Relaxed structures: amorphous SiO2/HfO2 with an oxide layer of 75% W and 25% La

Each slab has the added oxide between SiO2 below and HfO2 above. Learned potentials melted, quenched and relaxed it. DFT then relaxed only its middle, for up to 12 steps.

A slab (Hf24La2O117Si24W6), relaxed in r2SCAN:
173
Lattice="10.5 0 0 0 10.5 0 0 0 30" pbc="T T F"
O 6.755 5.609 5.066
O 3.919 6.022 5.057
O 9.316 6.219 5.074
O 10.026 8.776 5.073
O 8.464 3.611 5.241
O 1.366 6.71 5.239
O 8.96 0.891 5.455
Si 8.218 5.173 5.64
Si 10.4 7.28 5.641
Si 5.292 5.45 5.74
O 2.693 2.35 5.753
O 5.055 3.831 5.807
O 0.951 0.298 5.921
Si 9.948 10.167 5.923
Si 2.692 6.386 6.091
Si 8.991 2.382 6.16
O 4.995 1.237 6.448
Si 4.161 2.634 6.425
O 0.071 2.704 6.432
Si 1.38 1.749 6.519
O 3.12 7.67 6.985
O 5.401 6.365 7.107
O 5.299 9.043 7.059
O 2.547 5.173 7.184
O 8.339 5.241 7.259
O 10.437 7.407 7.272
O 9.418 9.768 7.421
O 8.08 2.36 7.514
Si 5.199 0.071 7.574
Si 4.609 7.704 7.642
O 3.86 3.095 7.947
O 1.715 1.569 8.082
O 6.625 0.3 8.282
Si 9.597 8.398 8.271
Si 3.162 4.442 8.512
O 8.208 7.57 8.54
O 3.906 0.121 8.552
Si 8.342 5.941 8.7
Si 7.496 1.551 8.794
Si 2.647 0.89 9.215
O 4.691 7.883 9.196
O 1.739 4.266 9.334
O 4.291 5.125 9.43
O 9.68 5.377 9.498
O 6.952 5.661 9.528
O 10.465 8.46 9.609
O 6.5 2.517 9.655
O 8.656 1.056 9.822
O 1.758 10.28 9.951
Si 0.36 4.443 10.184
O 3.074 1.945 10.369
Si 5.576 5.506 10.383
O 2.463 7.807 10.547
Si 1.233 8.881 10.504
O 10.189 3.008 10.561
Si 4.093 7.932 10.677
Si 9.197 1.863 11.144
Si 6.381 2.829 11.254
O 4.952 6.707 11.321
O 4.5 9.37 11.323
O 5.941 4.361 11.451
O 0.862 5.051 11.618
Si 3.522 2.063 11.921
O 7.853 2.493 11.87
O 5.154 2.033 11.967
O 0.645 9.089 11.982
O 9.944 0.9 12.2
O 2.82 3.397 12.545
O 3.103 0.689 12.723
Si 3.95 9.792 12.789
Si 1.626 4.462 12.923
O 3.139 8.501 13.274
O 8.747 9.102 13.414
W 10.237 9.892 13.413
O 0.5 3.532 13.747
O 5.208 10.004 13.829
O 2.038 5.709 13.865
O 0.744 8.795 14.51
O 6.303 5.53 14.722
Hf 2.324 7.48 14.779
O 9.962 0.738 14.864
O 7.195 0.034 15.393
W 10.389 3.362 15.493
W 5.364 9.469 15.605
O 3.699 8.913 15.728
O 9.957 5.001 15.944
O 6.17 7.955 15.899
O 3.888 2.028 16.068
O 8.894 2.487 16.241
O 3.93 6.365 16.159
W 8.656 0.428 16.287
W 5.713 5.752 16.296
O 1.212 2.969 16.467
O 1.535 7.33 16.645
O 9.321 9.382 16.72
O 5.644 4.066 16.873
O 5.313 10.427 17.192
O 7.189 6.185 17.448
La 9.881 6.959 17.488
O 2.462 0.097 17.551
W 3.832 1.256 17.587
O 7.856 0.905 17.916
Hf 2.907 6.768 18.061
La 7.557 3.522 18.158
O 1.505 5.539 18.616
O 4.737 6.031 18.718
O 3.09 2.349 18.81
O 0.182 1.201 19.038
O 9.293 5.16 18.974
O 7.903 8.608 18.999
O 5.332 1.461 19.059
O 2.753 8.446 19.112
O 0.078 8.573 19.163
O 5.405 8.68 19.209
Hf 1.384 10.118 19.313
Hf 6.65 7.016 19.355
Hf 6.648 10.323 19.385
O 6.751 5.031 19.98
O 8.258 2.96 20.289
Hf 1.484 5.145 20.546
O 2.971 0.033 20.573
O 8.257 0.031 20.623
Hf 9.669 1.614 20.661
Hf 4.038 1.895 20.667
Hf 4.663 5.101 20.677
O 3.018 6.457 20.723
Hf 4.045 8.651 20.697
Hf 9.269 8.669 20.655
O 3.034 3.785 20.783
Hf 8.729 4.997 20.825
O 8.115 6.973 20.87
O 5.481 10.313 21.148
O 5.443 3.241 21.238
O 0.171 3.518 21.164
O 0.17 6.566 21.196
O 5.456 6.993 21.189
O 0.269 10.243 21.193
O 4.256 1.59 22.828
O 9.506 1.595 22.826
O 4.26 5.091 22.828
O 9.509 5.097 22.827
O 4.261 8.596 22.831
O 9.513 8.589 22.829
O 1.531 1.59 23.021
O 6.78 1.592 23.025
O 1.534 5.091 23.024
O 6.784 5.092 23.022
O 1.539 8.59 23.022
O 6.787 8.589 23.024
Hf 0.417 3.341 23.309
Hf 5.666 3.342 23.312
Hf 0.419 6.842 23.312
Hf 5.67 6.841 23.313
Hf 0.419 10.339 23.308
Hf 5.667 10.34 23.313
Hf 3.002 1.589 24.411
Hf 8.251 1.591 24.41
Hf 3.002 5.088 24.412
Hf 8.254 5.091 24.412
Hf 3.005 8.59 24.413
Hf 8.256 8.59 24.412
O 1.853 3.338 24.838
O 4.293 3.34 24.78
O 7.103 3.343 24.839
O 9.544 3.343 24.778
O 1.855 6.841 24.842
O 4.296 6.838 24.782
O 7.106 6.84 24.841
O 9.547 6.841 24.784
O 1.854 10.339 24.838
O 4.296 10.342 24.786
O 7.105 10.339 24.839
O 9.546 10.343 24.776

A slab (Hf24La2O117Si24W6), relaxed in r2SCAN:
173
Lattice="10.5 0 0 0 10.5 0 0 0 30" pbc="T T F"
O 9.346 1.275 5.138
O 10.116 6.56 5.123
O 10.09 9.16 5.054
O 9.196 4.045 5.269
O 2.081 8.043 5.363
Si 0.441 7.893 5.635
O 7.469 5.895 5.804
Si 9.2 10.285 5.829
Si 9.087 5.543 5.914
O 7.614 9.796 5.926
O 4.703 9.292 5.953
O 5.853 1.203 6.12
Si 9.341 2.633 6.058
O 4.55 5.86 6.11
Si 3.198 8.731 6.435
Si 6.062 10.117 6.465
O 5.995 3.833 6.581
Si 6.083 5.442 6.577
O 8.076 2.392 7.038
O 0.166 2.857 6.96
O 2.293 9.936 7.029
Si 6.465 2.39 7.063
O 10.027 10.475 7.235
Si 3.392 6.002 7.311
O 0.282 7.858 7.276
O 1.754 5.787 7.378
O 9.614 5.577 7.491
O 3.493 7.612 7.588
Si 1.002 10.329 7.929
O 6.267 6.156 8.02
Si 0.398 6.431 8.087
O 6.15 9.936 8.081
O 3.85 4.76 8.281
O 1.461 1.271 8.51
Si 0.568 2.601 8.502
O 6.029 2.026 8.581
O 1.446 3.8 9.092
Si 6.332 0.563 9.222
O 0.848 9.517 9.324
O 9.705 2.473 9.366
Si 2.985 4.081 9.498
Si 6.669 6.154 9.645
O 0.26 6.612 9.65
O 8.114 6.898 9.682
O 7.817 0.573 9.846
O 3.578 2.651 9.974
O 5.147 0.433 10.297
O 6.765 4.673 10.375
Si 8.924 1.599 10.472
Si 9.462 7.072 10.536
O 2.97 5.231 10.603
O 5.699 7.022 10.623
Si 0.317 9.745 10.836
Si 4.42 1.714 10.969
O 9.723 8.576 11.058
O 10.062 0.655 11.154
O 8.153 2.648 11.444
Si 6.844 3.605 11.619
O 5.526 2.648 11.659
O 4.113 8.745 11.685
O 9.41 6.118 11.821
O 1.593 9.63 11.832
O 3.497 0.933 12.099
Si 5.038 7.443 12.059
Si 2.815 5.335 12.215
Si 3.114 9.817 12.343
O 1.46 6.183 12.523
O 4.087 6.264 12.64
O 2.803 3.855 12.806
O 6.79 4.269 13.113
Si 10.447 6.246 13.062
O 6.102 7.803 13.258
O 10.152 7.622 13.841
O 3.247 9.674 13.945
O 10.042 4.982 13.958
La 3.166 2.336 14.365
O 5.879 2.13 14.695
O 8.842 10.093 14.663
O 8.778 2.73 14.778
W 6.109 3.932 14.879
O 4.405 4.257 14.996
O 1.058 9.369 15.024
O 1.205 3.384 15.226
O 1.861 6.852 15.221
O 4.404 7.564 15.169
W 6.315 7.962 15.204
O 8.104 7.702 15.263
W 2.739 8.315 15.299
W 9.846 8.782 15.288
W 9.99 3.866 15.416
O 6.569 5.744 15.373
O 6.26 9.691 15.45
La 7.707 1.117 16.226
O 2.204 1.089 16.277
O 9.207 5.073 16.509
O 6.804 3.573 16.638
O 9.936 0.114 16.749
O 9.988 8.15 16.997
O 2.853 8.831 16.992
O 10.105 2.591 17.063
O 6.196 7.586 17.122
Hf 7.279 5.687 17.303
W 0.838 1.068 17.354
O 5.703 5.079 18.535
O 8.036 1.84 18.631
O 1.182 10.169 18.65
O 0.673 4.732 18.743
O 8.096 7.042 18.708
O 1.212 2.134 18.827
O 4.863 2.088 18.756
O 8.047 9.593 18.838
O 8.195 4.462 18.866
O 4.748 9.823 18.879
Hf 2.941 8.727 19.016
Hf 6.451 3.101 19.115
Hf 9.886 3.28 19.119
Hf 9.807 8.356 19.104
Hf 6.291 8.43 19.196
O 1.335 7.52 19.295
O 4.282 7.336 19.367
Hf 8.157 0.531 20.343
Hf 4.689 0.802 20.337
Hf 4.8 5.671 20.326
Hf 1.053 5.76 20.313
Hf 8.132 5.81 20.445
Hf 1.284 0.789 20.504
O 9.882 1.748 20.512
O 6.439 6.986 20.641
O 9.779 6.972 20.57
O 6.505 1.76 20.693
O 2.928 4.995 20.72
O 9.906 9.685 20.72
O 2.96 1.725 20.759
O 2.782 9.675 20.789
O 6.435 9.706 20.837
O 6.4 4.377 20.855
O 9.855 4.443 20.886
O 1.148 0.363 22.506
O 4.659 0.358 22.51
O 8.159 0.362 22.508
O 1.143 5.611 22.503
O 4.659 5.607 22.505
O 8.147 5.613 22.506
O 1.148 3.087 22.697
O 4.651 3.081 22.695
O 8.149 3.086 22.699
O 1.154 8.337 22.692
O 4.656 8.334 22.698
O 8.155 8.336 22.703
Hf 2.9 4.201 22.984
Hf 6.4 4.205 22.989
Hf 9.898 4.205 22.987
Hf 2.905 9.453 22.989
Hf 6.407 9.453 22.992
Hf 9.904 9.457 22.99
Hf 1.149 1.62 24.088
Hf 4.652 1.62 24.089
Hf 8.151 1.62 24.089
Hf 1.151 6.871 24.083
Hf 4.653 6.867 24.087
Hf 8.153 6.867 24.09
O 2.901 5.578 24.449
O 2.901 0.328 24.457
O 6.408 0.329 24.461
O 9.904 0.329 24.463
O 2.9 2.769 24.514
O 6.397 2.771 24.518
O 9.899 2.771 24.516
O 6.402 5.578 24.462
O 9.898 5.579 24.459
O 2.901 8.018 24.515
O 6.402 8.019 24.52
O 9.907 8.02 24.516

A slab (Hf24La2O117Si24W6), relaxed in r2SCAN:
173
Lattice="10.5 0 0 0 10.5 0 0 0 30" pbc="T T F"
O 8.869 8.301 5.026
O 10.175 5.834 5.147
O 0.759 0.532 5.284
O 0.396 3.266 5.329
O 6.502 7.397 5.273
O 6.655 10.052 5.276
O 6.299 2.237 5.413
O 8.28 4 5.428
O 0.887 8.255 5.588
Si 10.03 7.358 5.714
Si 7.415 8.677 5.671
Si 9.808 4.388 5.822
O 5.803 4.938 5.825
Si 6.811 3.659 6.019
Si 0.844 1.93 6.134
Si 6.358 0.833 6.257
Si 0.954 9.727 6.269
Si 6.037 6.415 6.469
O 2.39 1.992 6.697
O 2.43 9.941 6.937
O 4.859 0.7 6.973
O 4.779 7.23 7.111
O 7.738 0.859 7.156
O 10.222 1.77 7.334
O 9.678 7.114 7.277
O 7.6 8.695 7.313
O 10.159 9.803 7.291
Si 3.263 0.778 7.408
O 9.866 4.404 7.437
O 6.827 3.411 7.616
O 7.197 6.24 7.627
Si 9.21 0.554 7.803
Si 8.287 7.394 8.046
O 2.878 5.903 8.178
O 4.265 3.652 8.435
Si 3.914 7.117 8.454
Si 5.811 3.342 8.844
O 1.553 3.714 8.781
Si 0.044 4.313 8.87
O 3.128 0.9 9.03
Si 2.965 4.471 8.966
O 3.126 8.398 9.028
O 9.014 0.481 9.41
O 5.966 1.877 9.498
O 0.177 5.745 9.584
O 8.704 7.495 9.617
O 4.888 6.681 9.684
O 9.524 3.487 9.806
O 6.264 4.403 9.949
O 0.797 8.137 10.163
Si 10.128 7.059 10.32
O 3.235 4.791 10.542
Si 2.358 8.359 10.469
Si 2.997 0.775 10.652
Si 8.716 0.487 11.013
Si 4.147 6.063 10.999
Si 5.894 1.428 11.055
O 2.42 9.809 11.144
O 7.111 0.387 11.301
O 4.488 0.717 11.302
O 2.011 1.763 11.412
Si 9.21 3.513 11.382
O 3.086 7.242 11.444
Si 6.332 4.306 11.569
O 9.103 1.948 11.741
O 7.94 4.43 11.814
O 9.682 10.045 11.85
O 10.016 6.742 11.911
O 5.938 2.78 11.981
O 5.287 5.503 12.013
O 10.432 4.13 12.259
La 0.678 0.821 12.992
Si 10.289 5.581 12.988
O 1.222 5.707 13.846
O 9.149 5.559 14.089
O 6.538 4.742 14.183
O 7.615 7.67 14.504
O 1.998 3.076 14.696
O 9.681 1.843 14.752
O 1.296 9.646 14.813
W 7.502 5.917 15.023
W 1.831 4.691 15.268
O 3.443 8.113 15.73
O 7.132 0.903 15.859
O 3.395 5.241 15.983
W 8.791 1.401 16.207
O 6.126 6.594 16.248
W 1.724 8.615 16.175
O 0.458 7.31 16.268
La 7.245 8.965 16.353
O 8.377 5.2 16.479
O 0.636 4.63 16.575
O 9.371 10.325 16.734
Hf 4.264 6.827 17.055
O 8.904 2.597 17.587
Hf 9.768 5.992 17.624
O 1.793 9.678 17.607
O 8.717 7.727 17.749
O 2.44 7.242 17.939
O 5.375 8.518 17.893
O 5.576 3.219 18.011
O 4.645 6.618 19.144
O 8.411 5.053 19.153
O 3.679 1.742 19.345
O 0.099 7.047 19.322
O 0.357 1.88 19.414
O 0.412 4.407 19.352
Hf 1.793 8.405 19.397
O 7.112 9.699 19.425
O 0.074 9.578 19.5
W 5.213 2.933 19.648
Hf 9.119 3.091 19.554
O 3.686 4.192 19.593
O 7.126 7.258 19.684
W 5.59 8.331 19.746
Hf 8.944 8.342 19.725
O 3.756 9.16 19.724
O 7.107 2.394 19.799
Hf 1.966 3.007 19.885
O 2.117 6.828 20.82
Hf 0.211 0.459 20.944
Hf 0.288 5.711 20.93
Hf 7.454 5.665 20.896
Hf 3.842 5.778 20.895
Hf 3.649 0.304 20.954
Hf 7.24 0.598 20.967
O 5.337 1.532 21.12
O 9.017 1.607 21.062
O 5.677 4.338 21.055
O 2.023 1.58 21.288
O 9.06 6.9 21.259
O 5.381 7.035 21.347
O 1.906 9.567 21.348
O 5.553 9.558 21.331
O 1.921 4.321 21.442
O 9.045 4.291 21.417
O 8.893 9.63 21.406
O 0.237 0.196 23.04
O 3.741 0.191 23.039
O 7.245 0.195 23.044
O 3.743 5.441 23.049
O 7.248 5.444 23.048
O 0.241 5.446 23.052
O 0.244 2.919 23.248
O 3.74 2.915 23.238
O 7.246 2.918 23.243
O 0.245 8.166 23.24
O 3.746 8.164 23.234
O 7.249 8.167 23.237
Hf 1.994 4.033 23.535
Hf 5.493 4.032 23.529
Hf 8.995 4.035 23.536
Hf 1.995 9.281 23.52
Hf 5.497 9.282 23.523
Hf 8.996 9.286 23.526
Hf 0.242 1.444 24.63
Hf 3.741 1.444 24.625
Hf 7.243 1.446 24.63
Hf 0.245 6.7 24.635
Hf 3.746 6.698 24.63
Hf 7.248 6.698 24.63
O 1.991 0.15 24.991
O 5.492 0.151 24.996
O 8.993 0.153 25
O 1.995 5.405 25.006
O 5.498 5.402 25
O 8.995 5.405 25.01
O 1.995 2.592 25.062
O 5.49 2.592 25.053
O 8.992 2.595 25.062
O 1.998 7.847 25.053
O 5.496 7.844 25.051
O 8.996 7.849 25.058

A slab (Hf24La2O117Si24W6), relaxed in r2SCAN:
173
Lattice="10.5 0 0 0 10.5 0 0 0 30" pbc="T T F"
O 4.819 0.511 5.108
O 2.461 5.691 5.272
O 5.513 8.206 5.26
O 10.147 10.12 5.348
O 2.208 0.648 5.436
O 5.112 5.533 5.449
O 7.657 6.452 5.413
O 1.726 8.403 5.375
O 7.354 10.024 5.376
O 3.628 3.132 5.462
O 10.402 6.494 5.642
Si 5.764 9.775 5.704
Si 3.611 1.467 5.785
Si 3.704 4.766 5.875
Si 6.106 6.777 5.852
Si 1.471 6.856 5.91
Si 1.202 9.896 5.855
Si 8.765 9.824 6.193
Si 8.962 6.721 6.384
O 8.879 8.307 6.789
O 5.441 9.821 7.311
O 8.666 0.412 7.383
O 3.866 1.414 7.385
O 8.414 3.063 7.53
O 3.632 4.993 7.495
O 1.766 6.825 7.519
O 6.324 6.992 7.457
O 1.096 9.805 7.459
O 8.94 5.704 7.664
Si 5.03 0.634 8.202
Si 7.987 1.631 8.179
O 6.371 1.542 8.252
Si 3.048 6.274 8.34
O 0.353 1.387 8.529
Si 8.961 4.293 8.46
O 4.09 7.516 8.538
O 0.04 3.918 8.821
Si 5.641 7.165 8.885
Si 0.698 10.343 8.901
Si 0.758 2.637 9.464
O 2.389 2.581 9.581
O 4.413 0.606 9.694
O 8.435 1.509 9.746
O 2.393 5.81 9.747
O 5.517 5.758 9.698
O 10.223 9.393 9.707
O 8.14 4.409 9.841
O 6.447 8.205 9.846
O 1.943 0.002 10.035
Si 3.02 1.229 10.265
O 0.147 2.324 10.931
Si 9.169 1.656 11.2
Si 5.358 5.496 11.298
Si 2.412 5.819 11.349
Si 7.858 4.181 11.428
Si 6.616 8.172 11.47
O 6.265 4.243 11.702
O 3.171 1.626 11.799
O 3.861 5.263 11.774
La 0.305 9.228 11.869
O 8.327 2.775 12.012
O 5.915 6.825 12.024
O 1.909 7.236 12.042
O 8.162 7.99 12.031
O 9.316 0.358 12.091
O 5.812 9.424 12.098
O 8.635 5.372 12.212
O 1.367 4.99 12.316
Si 8.614 6.742 13.034
O 10.209 7.11 13.263
Si 3.031 1.422 13.385
Si 1.164 6.276 13.389
O 3.562 10.351 13.542
O 1.431 1.333 13.789
W 5.254 9.648 13.914
O 7.169 9.845 14.164
O 3.768 2.41 14.355
O 7.76 6.645 14.384
O 2.371 6.82 14.405
O 4.957 8.101 14.503
O 0.729 9.417 14.526
O 0.584 5.237 14.662
O 6.998 2.377 14.927
O 5.316 5.357 15.036
W 0.536 0.499 15.213
O 5.348 0.342 15.394
O 9.2 0.498 15.381
W 7.314 0.75 15.418
O 0.072 2.589 15.653
O 8.511 4.619 15.668
W 6.809 5.733 15.839
W 10.221 4.273 15.903
W 2.62 6.412 16.216
La 4.609 2.979 16.359
O 2.802 4.623 16.484
O 1.433 0.475 16.722
O 6.7 7.129 16.892
O 3.966 7.224 16.873
O 1.221 7.193 17.029
O 6.517 4.343 17.052
O 7.171 0.657 17.157
O 0.202 4.72 17.538
O 2.87 2.393 18.653
O 5.499 2.351 18.68
O 0.339 2.286 18.823
O 0.296 9.405 18.799
O 2.811 9.405 18.839
O 5.561 9.36 18.846
O 5.455 5.833 18.929
O 8.009 5.813 18.887
O 2.51 5.85 18.943
O 8.019 9.294 18.92
O 8.007 2.397 18.985
Hf 1.571 3.958 19.045
Hf 1.578 7.799 19.035
Hf 1.438 0.581 19.101
Hf 6.643 7.593 19.124
Hf 6.771 0.565 19.201
Hf 6.701 4.101 19.187
O 10.483 7.39 20.217
Hf 4.13 2.333 20.324
O 0.001 4.258 20.318
Hf 9.383 9.313 20.33
Hf 9.42 2.355 20.358
Hf 9.216 5.834 20.444
Hf 4.061 5.855 20.364
Hf 4.162 9.375 20.355
O 0.006 0.577 20.595
O 5.27 0.642 20.614
O 5.225 4.052 20.621
O 5.223 7.604 20.619
O 8.015 0.569 20.829
O 2.707 0.663 20.754
O 2.69 4.001 20.776
O 7.949 7.579 20.837
O 2.712 7.657 20.79
O 7.97 4.111 20.876
O 3.865 2.342 22.482
O 9.117 2.342 22.5
O 3.86 5.84 22.481
O 9.112 5.846 22.499
O 3.866 9.355 22.483
O 9.121 9.352 22.5
O 1.335 2.342 22.686
O 6.591 2.344 22.692
O 1.332 5.841 22.682
O 6.587 5.846 22.686
O 1.338 9.344 22.688
O 6.592 9.347 22.691
Hf 2.452 0.594 22.968
Hf 7.707 0.595 22.985
Hf 2.448 4.092 22.965
Hf 7.702 4.095 22.982
Hf 2.447 7.593 22.964
Hf 7.702 7.595 22.983
Hf 5.112 2.343 24.073
Hf 10.369 2.34 24.082
Hf 5.111 5.843 24.07
Hf 10.366 5.84 24.081
Hf 5.114 9.347 24.071
Hf 10.371 9.342 24.083
O 3.821 0.599 24.443
O 3.817 4.095 24.439
O 3.818 7.596 24.433
O 1.018 0.591 24.503
O 6.261 0.594 24.505
O 9.075 0.594 24.461
O 1.014 4.091 24.5
O 6.257 4.097 24.5
O 9.071 4.093 24.456
O 1.014 7.588 24.498
O 6.257 7.594 24.501
O 9.072 7.595 24.456

A slab (Hf24La2O117Si24W6), relaxed in r2SCAN:
173
Lattice="10.5 0 0 0 10.5 0 0 0 30" pbc="T T F"
O 3.666 2.724 5.141
O 3.032 5.545 5.064
O 1.016 7.548 5.099
O 10.329 9.98 5.29
O 8.821 7.913 5.365
O 4.324 0.111 5.526
O 6.169 8.656 5.489
O 1.853 0.997 5.672
O 6.963 6.157 5.729
Si 2.386 6.914 5.746
O 3.54 8.05 5.727
O 9.912 2.078 5.786
Si 3.625 4.202 5.831
Si 10.304 8.427 5.768
Si 3.38 1.358 5.993
Si 7.364 7.682 6.033
Si 0.332 0.782 6.108
Si 4.714 9.126 6.07
O 7.902 3.769 6.218
O 5.187 4.408 6.198
O 10.488 4.592 6.51
Si 6.7 4.818 6.575
Si 9.413 3.357 6.653
O 2.556 3.998 7.054
O 1.871 6.428 7.23
O 10.494 8.426 7.398
Si 1.29 4.928 7.466
O 3.558 1.579 7.6
O 7.48 7.823 7.632
O 0.295 0.471 7.711
O 4.841 9.188 7.672
O 9.469 2.91 8.214
O 6.757 5.049 8.187
Si 10.331 9.633 8.487
O 4.723 3.605 8.814
O 8.744 9.57 8.846
Si 4.306 2.027 8.947
O 0.903 4.605 8.975
O 5.457 0.877 9.132
Si 7.718 8.335 9.134
Si 5.124 9.767 9.137
Si 5.709 4.774 9.398
Si 10.2 3.648 9.482
O 6.367 8.965 9.755
O 0.519 9.463 9.942
O 4.761 5.968 9.987
O 8.069 6.979 9.994
O 3.801 9.46 10.036
O 3.409 1.917 10.288
O 9.262 4.615 10.329
O 0.356 2.546 10.451
O 6.744 4.614 10.642
Si 8.077 5.574 10.806
O 2.563 6.279 11.297
O 8.588 9.288 11.331
Si 4.175 6.34 11.461
Si 3.63 9.209 11.631
O 0.14 7.383 11.674
W 10.229 9.245 11.717
Si 3.607 1.732 11.884
O 4.54 7.871 11.947
Si 0.629 2.085 11.955
O 0.172 0.564 12.095
O 2.145 8.743 12.156
O 3.914 0.178 12.293
Si 1.624 7.137 12.311
O 4.817 2.676 12.421
O 8.217 5.868 12.388
O 2.164 2.232 12.479
O 4.6 5.325 12.679
O 10.181 3.076 12.925
Si 5.12 3.936 13.416
O 9.949 9.067 13.566
O 6.708 4.195 13.757
O 1.706 6.553 13.775
Si 7.767 5.439 13.864
O 7.146 6.752 14.604
W 10.105 3.098 14.779
O 4.314 3.687 14.79
O 9.074 5.004 14.784
O 5.475 9.043 14.783
O 10.431 1.352 14.881
O 1.141 3.638 15.331
O 1.585 9.685 15.255
Hf 9.943 9.821 15.341
La 2.86 5.476 15.438
O 8.296 0.289 15.725
O 5.938 1.188 15.837
W 6.107 7.812 15.779
O 9.46 7.789 16.008
O 8.721 2.853 16.075
O 4.715 6.827 16.238
O 1.992 7.356 16.648
W 7.423 1.643 16.705
W 9.156 6.242 16.841
La 4.129 2.072 16.861
W 1.94 9.068 16.888
O 0.071 5.158 17.057
O 7.486 5.68 17.101
O 6.887 8.644 17.181
O 3.529 9.852 17.227
O 3.272 4.062 17.408
O 0.212 9.78 17.354
O 6.369 3.038 17.568
O 7.796 0.836 18.246
O 9.343 6.7 18.655
O 5.154 0.619 18.921
O 1.971 0.69 18.997
O 8.891 3.916 18.966
Hf 7.008 4.475 19.043
O 1.855 8.676 18.976
O 5.163 5.575 19.113
O 1.847 6.006 19.063
O 5.186 8.492 19.104
Hf 0.049 4.863 19.216
Hf 6.868 9.7 19.246
Hf 3.349 4.641 19.293
O 8.821 9.152 19.39
Hf 3.627 9.763 19.436
Hf 0.168 9.87 19.502
O 1.348 3.52 19.788
O 3.759 2.846 20.069
O 6.543 3.249 20.424
Hf 1.938 1.828 20.614
Hf 5.317 7.054 20.558
Hf 8.794 7.407 20.648
Hf 5.435 1.731 20.656
O 7.262 5.847 20.713
Hf 1.857 7.221 20.66
O 6.978 8.27 20.795
O 3.542 8.298 20.895
O 0.177 8.382 20.879
O 6.845 0.339 20.966
O 0.252 0.67 20.983
O 10.454 5.827 20.999
O 3.572 0.505 21.094
O 3.506 5.762 21.095
O 1.813 1.683 22.721
O 5.32 1.685 22.715
O 8.823 1.679 22.724
O 1.809 6.93 22.721
O 5.318 6.93 22.717
O 8.815 6.929 22.721
O 1.813 4.406 22.909
O 5.316 4.409 22.91
O 8.814 4.402 22.91
O 1.817 9.658 22.912
O 5.321 9.66 22.901
O 8.823 9.655 22.912
Hf 0.07 0.278 23.21
Hf 3.57 0.277 23.199
Hf 7.074 0.278 23.199
Hf 0.062 5.525 23.203
Hf 3.564 5.526 23.203
Hf 7.067 5.526 23.204
Hf 1.815 2.941 24.302
Hf 5.317 2.943 24.299
Hf 8.816 2.941 24.305
Hf 1.814 8.192 24.301
Hf 5.317 8.195 24.294
Hf 8.816 8.19 24.302
O 0.071 1.652 24.681
O 3.572 1.653 24.666
O 7.068 1.654 24.668
O 0.064 4.093 24.73
O 3.565 4.094 24.73
O 7.065 4.095 24.734
O 0.064 6.901 24.673
O 3.565 6.905 24.667
O 7.067 6.904 24.673
O 0.067 9.343 24.737
O 3.571 9.345 24.724
O 7.065 9.345 24.724
